Relaxed crystal structures

CdI2 (R3m), relaxed in r2SCAN+rVV10:
{"group": "R3m", "cell": {"a": 4.246, "c": 124.111}, "sites": [["Cd", "3a", 0, 0, 0], ["Cd", "3a", 0, 0, 0.0556], ["Cd", "3a", 0, 0, 0.1667], ["Cd", "3a", 0, 0, 0.2222], ["Cd", "3a", 0, 0, 0.4444], ["Cd", "3a", 0, 0, 0.6111], ["I", "3a", 0, 0, 0.0972], ["I", "3a", 0, 0, 0.2639], ["I", "3a", 0, 0, 0.3195], ["I", "3a", 0, 0, 0.375], ["I", "3a", 0, 0, 0.4861], ["I", "3a", 0, 0, 0.5417], ["I", "3a", 0, 0, 0.6805], ["I", "3a", 0, 0, 0.7361], ["I", "3a", 0, 0, 0.7916], ["I", "3a", 0, 0, 0.8472], ["I", "3a", 0, 0, 0.9027], ["I", "3a", 0, 0, 0.9583]]}

SrCd2I6 (P-3m1), relaxed in r2SCAN+rVV10:
{"group": "P-3m1", "cell": {"a": 4.375, "c": 20.901}, "sites": [["Sr", "1a", 0, 0, 0], ["Cd", "2c", 0, 0, 0.3389], ["I", "2d", "1/3", "2/3", 0.0956], ["I", "2d", "1/3", "2/3", 0.4186], ["I", "2d", "1/3", "2/3", 0.7407]]}

RaCd2I4F2 (R-3m), relaxed in r2SCAN+rVV10:
{"group": "R-3m", "cell": {"a": 4.28, "c": 53.939}, "sites": [["Ra", "3a", 0, 0, 0], ["F", "6c", 0, 0, 0.3522], ["Cd", "6c", 0, 0, 0.4364], ["I", "6c", 0, 0, 0.0717], ["I", "6c", 0, 0, 0.8014]]}

SrCd2I6 (P-3m1), relaxed in r2SCAN:
{"group": "P-3m1", "cell": {"a": 4.423, "c": 21.78}, "sites": [["Sr", "1a", 0, 0, 0], ["Cd", "2c", 0, 0, 0.3384], ["I", "2d", "1/3", "2/3", 0.0913], ["I", "2d", "1/3", "2/3", 0.4146], ["I", "2d", "1/3", "2/3", 0.7377]]}
